Relaxed structures from a DFT study of these cases:
- an N dangling bond (backed by three Al) with S in place of the N near the interface of Al2O3 on Al0.25Ga0.75N(0001)
- an N dangling bond (backed by three Al) near the interface of Al2O3 on Al0.25Ga0.75N(0001)

They can include metastable forms and reference structures, such as a clean host or a free molecule. Learned potentials proposed many of the starting structures, and made any amorphous part.

A periodic cell (Al71Ga56H3N74O79S), relaxed in r2SCAN:
284
Lattice="11.4785 0 0 -0.4415 11.47 0 -0.3357 -0.4538 23.5157" pbc="T T T"
N 3.438 0.906 0.018
N 5.558 3.239 0.043
N 2.52 4.011 0.129
N 10.96 4.817 0.114
N 7.85 5.477 0.067
N 0.82 10.088 0.064
N 0.343 1.692 0.203
N 8.768 2.438 0.154
N 4.701 6.309 0.209
N 6.942 8.534 0.182
N 1.722 7.08 0.28
N 10.044 7.844 0.319
N 3.914 9.299 0.255
N 9.173 10.907 0.334
Al 5.059 1.573 0.735
Ga 2.147 2.197 0.73
Ga 7.351 3.715 0.689
Ga 10.497 3.044 0.756
Ga 4.303 4.502 0.777
Ga 1.216 5.266 0.813
Ga 9.569 6.004 0.806
Ga 6.546 6.725 0.782
Ga 2.569 10.628 0.766
Ga 10.997 11.334 0.812
Al 8.444 0.766 0.901
Al 3.459 7.563 0.853
Ga 0.352 8.357 0.852
Ga 8.673 9.085 0.898
Al 5.639 9.685 0.869
N 5.156 1.409 2.662
N 2.146 2.176 2.706
N 10.519 2.978 2.712
N 7.396 3.724 2.692
N 4.308 4.498 2.736
N 6.519 6.792 2.741
N 3.39 7.559 2.741
N 5.658 9.875 2.737
N 2.553 10.672 2.727
N 8.262 0.69 2.759
N 1.236 5.309 2.766
N 9.609 6.016 2.764
N 0.391 8.31 2.796
N 8.725 9.091 2.816
N 10.957 11.375 2.757
Al 6.504 0.185 3.295
Al 3.434 0.936 3.342
Ga 5.636 3.205 3.326
Ga 0.363 1.703 3.364
Ga 8.738 2.487 3.365
Ga 2.542 3.981 3.352
Ga 10.948 4.754 3.389
Ga 7.832 5.501 3.362
Ga 4.748 6.288 3.361
Al 1.677 7.048 3.384
Ga 10.069 7.806 3.385
Ga 6.957 8.571 3.411
Ga 3.861 9.363 3.355
Ga 0.811 10.115 3.403
Ga 9.175 10.885 3.4
N 6.521 0.179 5.211
N 3.404 0.898 5.256
N 0.312 1.723 5.32
N 8.785 2.478 5.319
N 5.644 3.216 5.281
N 2.542 3.978 5.303
N 10.927 4.707 5.347
N 7.811 5.544 5.316
N 4.795 6.316 5.317
N 1.664 7.037 5.28
N 10.035 7.838 5.336
N 3.839 9.388 5.302
N 0.827 10.127 5.348
N 9.174 10.837 5.348
N 6.99 8.561 5.358
Ga 8.281 0.679 5.918
Ga 5.179 1.427 5.895
Ga 7.415 3.734 5.921
Ga 4.319 4.507 5.894
Ga 9.605 6.027 5.925
Al 6.531 6.806 5.913
Ga 3.428 7.582 5.921
Ga 0.346 8.328 5.942
Al 8.736 9.085 5.934
Ga 5.635 9.873 5.908
Al 2.552 10.633 5.929
Ga 11.39 -0.081 5.966
Ga 2.099 2.193 5.95
Al 10.505 2.959 5.954
Ga 1.222 5.256 5.957
N 5.164 1.444 7.847
N 4.273 4.495 7.834
N 6.536 6.808 7.799
N 8.756 9.097 7.828
N 2.57 10.607 7.827
N -0.056 -0.051 7.922
N 8.286 0.705 7.879
N 2.061 2.228 7.926
N 10.501 2.904 7.863
N 7.442 3.699 7.873
N 1.254 5.226 7.931
N 9.62 6.012 7.867
N 3.435 7.624 7.872
N 0.349 8.316 7.889
N 5.588 9.877 7.857
Ga 5.631 3.234 8.439
Ga 4.761 6.299 8.415
Ga 6.964 8.619 8.441
Ga 6.505 0.192 8.502
Ga 3.4 0.922 8.511
Al 0.333 1.688 8.546
Al 8.751 2.447 8.464
Al 2.575 3.969 8.482
Ga 10.909 4.72 8.509
Ga 7.842 5.523 8.471
Ga 1.681 7.054 8.51
Ga 10.059 7.793 8.51
Al 3.86 9.379 8.472
Ga 0.811 10.095 8.539
Ga 9.195 10.884 8.501
N 8.779 2.464 10.348
N 4.77 6.279 10.333
N 5.607 3.269 10.375
N 2.657 3.979 10.391
N 7.815 5.534 10.419
N 6.94 8.697 10.374
N 3.859 9.415 10.368
N 9.216 10.883 10.447
N 6.463 0.204 10.464
N 3.371 0.89 10.481
N 0.306 1.681 10.494
N 10.879 4.695 10.48
N 1.696 7.03 10.483
N 10.064 7.758 10.456
N 0.853 10.045 10.503
Ga 7.408 3.713 10.919
Ga 1.239 5.2 10.89
Ga 5.126 1.513 11.032
Al 10.461 2.928 11.047
Al 4.387 4.561 10.985
Ga 6.506 6.863 10.959
Ga 3.498 7.598 10.975
Ga 8.749 9.106 11.002
Al 5.598 9.906 10.992
Ga 8.282 0.682 11.066
Ga 2.087 2.229 11.067
Ga 0.342 8.257 11.147
Al 2.556 10.599 11.113
Ga -0.059 -0.184 11.185
Ga 9.543 6.008 11.175
H 8.313 0.685 12.6
O 4.749 4.764 12.743
O 1.171 4.99 12.719
O 6.603 7.339 12.724
O 5.342 9.903 12.731
O 7.34 3.36 12.752
O 3.876 7.475 12.777
O 9.071 8.957 12.823
O 4.737 2.023 12.85
O 10.41 2.972 12.871
O 2.595 10.785 12.908
O 1.872 2.424 12.987
O 9.007 6.102 13.005
O 0.237 7.874 13.047
O -0.243 10.726 12.988
Al 5.695 3.387 13.626
Al 8.162 7.641 13.557
Al 8.765 2.841 13.747
Al 0.515 3.567 13.67
Al 5.326 8.285 13.697
Al 3.991 6.026 13.8
Al 0.84 6.372 13.783
Al 4.173 10.73 13.833
Al 10.577 9.19 13.949
Al 3.319 2.17 13.988
Al 1.143 11.16 14.185
O 8.688 1.273 14.625
O -0.36 5.341 14.59
O 2.408 6.17 14.652
O 5.547 0.398 14.82
O 4.143 3.552 14.834
Al 9.337 5.695 14.793
O 6.969 8.556 14.753
O 5.107 6.765 14.913
O 4.245 9.3 14.865
O 3.096 0.694 14.997
O 9.606 7.594 14.982
O 0.436 0.804 15.055
O 6.683 2.907 15.09
O 9.03 3.942 15.051
O 0.754 9.653 15.116
O 9.477 10.188 15.118
Al 10.166 0.441 15.26
Al 7.046 1.081 15.445
O 0.868 3.353 15.402
O 7.527 5.844 15.514
Al 8.004 9.539 15.847
Al 6.514 7.226 16.006
Al 7.501 4.133 16.179
Al -0.113 4.738 16.329
Al 4.513 0.755 16.357
Al 2.353 6.354 16.421
O 7.266 11.004 16.416
Al 0.552 1.928 16.549
Al 4.351 3.873 16.577
Al 4.032 9.03 16.557
O 2.514 8.103 16.728
O 10.309 1.276 16.782
O 9.748 5.684 16.809
Al 0.995 9.12 16.767
O 0.735 6.146 16.871
Al 9.653 7.467 16.904
O 6.15 1.332 17.049
O 7.989 8.159 16.977
O 3.819 2.276 17.12
O 5.931 4.428 17.222
O 5.313 7.944 17.21
O 3.265 5.116 17.284
O 10.811 8.778 17.286
O 3.954 10.662 17.298
O -0.21 3.408 17.547
O 8.488 3.7 17.662
Al 7.158 0.276 17.945
O 1.511 1.328 17.982
Al 9.605 2.381 17.951
O 1.573 9.816 18.356
Al 9.079 5.244 18.554
O 8.479 1.108 18.655
Al 3.261 2.242 18.796
O 9.724 7.109 18.852
Al 5.061 7.572 18.928
Al 5.887 4.546 19.044
Al 10.285 9.218 18.956
Al 1.521 -0.077 19.094
O 5.903 10.682 19.102
O 2.098 3.593 19.205
Al 2.923 5.218 19.239
O 3.737 8.717 19.242
O 8.683 10.019 19.165
Al 4.072 10.564 19.217
O -0.633 10.929 19.171
Al 0.273 3.362 19.333
O 4.641 5.914 19.296
O 1.688 6.558 19.347
O 3.391 0.543 19.46
O 10.552 2.06 19.482
O 4.772 3.203 19.524
O 10.647 4.843 19.493
Al 1.945 8.363 19.515
Al 9.84 0.387 19.558
O 7.527 5.11 19.567
Al -0.178 6.576 19.679
Al 7.125 9.562 19.7
O 6.496 7.973 19.786
O 0.12 8.428 19.926
O 1.567 -0.341 21.015
O 3.91 10.509 21.147
O 6.743 2.115 21.199
O 0.546 3.52 21.22
O 3.033 5.043 21.178
O 9.283 0.518 21.289
O 2.035 8.566 21.342
O 3.404 2.21 21.439
Al 5.216 2.884 21.409
O 5.78 4.708 21.421
Al 3.164 0.383 21.539
O 8.959 3.775 21.469
Al 7.59 5.02 21.499
O 10.838 6.297 21.451
O 7.322 9.582 21.459
O 8.036 6.807 21.595
O 4.821 7.567 21.597
O 10.047 9.195 21.617
Al 0.475 9.514 21.622
Al 10.604 4.478 21.708
Al 6.639 7.952 21.737
Al 8.35 2.049 21.766
Al 2.234 3.558 21.759
Al 4.453 5.826 21.853
Al 3.656 8.918 21.901
Al 9.634 7.456 22.004
Al 8.761 10.385 22.029
H 0.004 1.215 22.697
H 1.353 6.649 22.775
S 6.224 -0.284 23.38

A periodic cell (Al71Ga56H3N74O79S), relaxed in HSE06:
284
Lattice="11.4785 0 0 -0.4415 11.47 0 -0.3357 -0.4538 23.5157" pbc="T T T"
N 3.434 0.906 0.023
N 5.553 3.24 0.054
N 2.517 4.011 0.131
N 10.957 4.816 0.122
N 7.845 5.477 0.077
N 0.817 10.089 0.072
N 0.34 1.692 0.216
N 8.764 2.438 0.165
N 4.697 6.309 0.217
N 6.938 8.535 0.189
N 1.718 7.081 0.291
N 10.04 7.845 0.325
N 3.909 9.3 0.259
N 9.171 10.908 0.339
Al 5.054 1.574 0.74
Ga 2.146 2.199 0.736
Ga 7.346 3.714 0.695
Ga 10.495 3.044 0.766
Ga 4.297 4.503 0.782
Ga 1.215 5.266 0.818
Ga 9.566 6.005 0.809
Ga 6.542 6.727 0.787
Ga 2.567 10.63 0.77
Ga 10.993 11.335 0.819
Al 8.44 0.764 0.908
Al 3.455 7.564 0.861
Ga 0.349 8.357 0.859
Ga 8.669 9.087 0.902
Al 5.634 9.684 0.875
N 5.152 1.41 2.668
N 2.143 2.178 2.712
N 10.515 2.979 2.72
N 7.392 3.725 2.698
N 4.304 4.5 2.742
N 6.515 6.793 2.746
N 3.387 7.562 2.748
N 5.653 9.874 2.743
N 2.549 10.673 2.732
N 8.26 0.689 2.765
N 1.233 5.309 2.772
N 9.606 6.017 2.769
N 0.387 8.312 2.802
N 8.721 9.091 2.821
N 10.953 11.376 2.764
Al 6.5 0.185 3.296
Al 3.43 0.937 3.346
Ga 5.632 3.206 3.329
Ga 0.359 1.704 3.369
Ga 8.734 2.488 3.369
Ga 2.54 3.983 3.358
Ga 10.944 4.755 3.393
Ga 7.828 5.502 3.365
Ga 4.745 6.289 3.365
Al 1.673 7.048 3.388
Ga 10.064 7.807 3.389
Ga 6.955 8.571 3.414
Ga 3.857 9.367 3.359
Ga 0.808 10.117 3.409
Ga 9.171 10.884 3.404
N 6.518 0.181 5.214
N 3.4 0.9 5.261
N 0.309 1.724 5.324
N 8.78 2.479 5.323
N 5.64 3.217 5.285
N 2.539 3.979 5.309
N 7.808 5.545 5.319
N 4.79 6.318 5.321
N 1.66 7.038 5.285
N 10.032 7.839 5.34
N 3.836 9.39 5.306
N 10.923 4.71 5.351
N 6.986 8.563 5.362
N 0.823 10.129 5.353
N 9.171 10.839 5.353
Ga 8.279 0.68 5.92
Ga 5.176 1.428 5.896
Ga 7.411 3.736 5.924
Ga 4.316 4.508 5.898
Ga 9.601 6.028 5.929
Al 6.527 6.807 5.916
Ga 3.425 7.585 5.923
Ga 0.344 8.329 5.945
Al 8.733 9.086 5.937
Ga 5.631 9.875 5.909
Al 2.548 10.634 5.931
Ga 11.387 -0.079 5.97
Ga 2.094 2.195 5.954
Al 10.501 2.961 5.956
Ga 1.219 5.256 5.96
N 5.16 1.446 7.849
N 4.269 4.497 7.837
N 6.532 6.809 7.803
N 8.752 9.1 7.832
N 2.566 10.61 7.83
N -0.058 -0.049 7.926
N 8.282 0.707 7.881
N 2.058 2.229 7.929
N 10.498 2.907 7.865
N 7.436 3.702 7.874
N 1.25 5.228 7.934
N 9.616 6.014 7.87
N 3.432 7.625 7.874
N 0.347 8.318 7.892
N 5.585 9.88 7.858
Ga 5.625 3.235 8.441
Ga 4.757 6.3 8.418
Ga 6.959 8.621 8.44
Ga 6.5 0.194 8.503
Ga 3.397 0.924 8.512
Al 0.33 1.691 8.548
Al 8.747 2.45 8.461
Al 2.571 3.972 8.484
Ga 10.905 4.721 8.51
Ga 7.839 5.525 8.472
Ga 1.678 7.056 8.512
Ga 10.056 7.795 8.51
Al 3.857 9.382 8.47
Ga 0.809 10.097 8.541
Ga 9.193 10.888 8.502
N 8.775 2.472 10.343
N 4.769 6.28 10.337
N 5.603 3.27 10.376
N 2.652 3.981 10.393
N 7.81 5.537 10.42
N 6.937 8.701 10.374
N 3.855 9.416 10.366
N 9.214 10.885 10.448
N 6.461 0.208 10.465
N 3.367 0.893 10.48
N 0.303 1.683 10.498
N 10.874 4.7 10.479
N 1.694 7.03 10.484
N 10.061 7.761 10.456
N 0.851 10.045 10.504
Ga 7.403 3.716 10.919
Ga 1.234 5.201 10.893
Ga 5.123 1.514 11.03
Al 10.457 2.933 11.044
Al 4.384 4.562 10.987
Ga 6.503 6.868 10.961
Ga 3.496 7.599 10.972
Ga 8.746 9.109 11.002
Al 5.593 9.91 10.991
Ga 8.282 0.69 11.057
Ga 2.084 2.231 11.069
Ga 0.339 8.256 11.149
Al 2.554 10.602 11.111
Ga -0.06 -0.183 11.185
Ga 9.537 6.012 11.174
H 8.323 0.719 12.597
O 1.157 4.989 12.721
O 6.606 7.353 12.723
O 5.331 9.91 12.73
O 4.737 2.018 12.847
O 7.333 3.361 12.751
O 4.739 4.759 12.751
O 3.882 7.481 12.772
O 9.075 8.958 12.823
O 10.404 2.974 12.868
O 2.591 10.786 12.906
O 1.876 2.427 12.991
O 9.004 6.111 13.006
O 0.237 7.872 13.049
O -0.24 10.726 12.989
Al 5.691 3.378 13.63
Al 8.164 7.646 13.559
Al 8.755 2.841 13.748
Al 0.508 3.563 13.668
Al 5.327 8.295 13.695
Al 3.997 6.039 13.795
Al 0.836 6.369 13.787
Al 4.163 10.736 13.838
Al 10.58 9.192 13.947
Al 3.325 2.157 13.985
Al 1.14 11.152 14.189
O 8.693 1.273 14.625
O -0.366 5.348 14.592
O 2.413 6.168 14.646
O 5.55 0.398 14.82
O 4.153 3.525 14.843
Al 9.332 5.7 14.794
O 6.973 8.561 14.752
O 5.11 6.778 14.908
O 4.247 9.305 14.867
O 3.107 0.679 14.99
O 9.023 3.95 15.046
O 9.595 7.597 14.987
O 0.443 0.796 15.067
O 6.694 2.903 15.087
O 0.749 9.646 15.119
O 9.483 10.191 15.116
Al 10.171 0.442 15.262
Al 7.051 1.077 15.443
O 0.842 3.349 15.4
O 7.523 5.847 15.528
Al 8.015 9.536 15.841
Al 6.515 7.235 16.003
Al 7.504 4.134 16.18
Al -0.12 4.737 16.327
Al 4.523 0.747 16.358
Al 2.357 6.344 16.417
O 7.277 11.002 16.409
Al 0.547 1.93 16.557
Al 4.355 3.857 16.584
Al 4.03 9.025 16.557
O 2.514 8.096 16.724
O 10.311 1.282 16.781
O 9.748 5.682 16.81
Al 0.991 9.105 16.768
O 0.74 6.14 16.86
Al 9.646 7.462 16.91
O 6.158 1.32 17.044
O 7.988 8.165 16.977
O 3.823 2.261 17.13
O 5.932 4.412 17.228
O 5.311 7.941 17.213
O 3.267 5.106 17.282
O 10.808 8.77 17.292
O 3.955 10.656 17.301
O -0.207 3.41 17.553
O 8.493 3.7 17.663
Al 7.166 0.265 17.938
O 1.509 1.332 17.995
Al 9.608 2.38 17.954
O 1.563 9.807 18.355
O 8.484 1.1 18.65
Al 9.08 5.238 18.559
Al 3.254 2.237 18.802
O 9.721 7.098 18.852
Al 5.057 7.575 18.931
Al 5.884 4.545 19.048
Al 10.29 9.223 18.959
Al 1.522 -0.082 19.097
O 5.906 10.679 19.099
O 2.098 3.591 19.217
Al 2.923 5.216 19.243
O 3.731 8.716 19.245
O 8.688 10.015 19.184
Al 4.073 10.56 19.218
O -0.634 10.932 19.177
Al 0.271 3.361 19.338
O 4.639 5.915 19.293
O 1.681 6.557 19.35
O 3.387 0.536 19.463
O 10.548 2.062 19.484
O 4.768 3.207 19.532
O 10.645 4.84 19.499
Al 1.938 8.361 19.52
Al 9.839 0.389 19.565
O 7.524 5.101 19.573
Al -0.186 6.572 19.684
Al 7.125 9.564 19.71
O 6.485 7.982 19.797
O 0.114 8.424 19.934
O 1.568 -0.346 21.017
O 3.909 10.508 21.149
O 6.74 2.127 21.214
O 0.544 3.524 21.224
O 3.035 5.042 21.181
O 9.276 0.52 21.294
O 2.031 8.567 21.344
O 3.403 2.206 21.442
Al 5.211 2.89 21.415
O 5.775 4.712 21.43
Al 3.163 0.379 21.541
O 8.956 3.775 21.483
Al 7.585 5.018 21.506
O 10.825 6.294 21.454
O 7.32 9.581 21.468
O 8.028 6.807 21.603
O 4.816 7.566 21.606
O 10.047 9.195 21.629
Al 0.474 9.514 21.63
Al 10.6 4.478 21.715
Al 6.633 7.953 21.745
Al 8.343 2.051 21.779
Al 2.234 3.558 21.758
Al 4.45 5.827 21.862
Al 3.652 8.918 21.904
Al 9.627 7.456 22.01
Al 8.758 10.386 22.032
H 0 1.216 22.712
H 1.353 6.653 22.788
S 6.22 -0.286 23.389
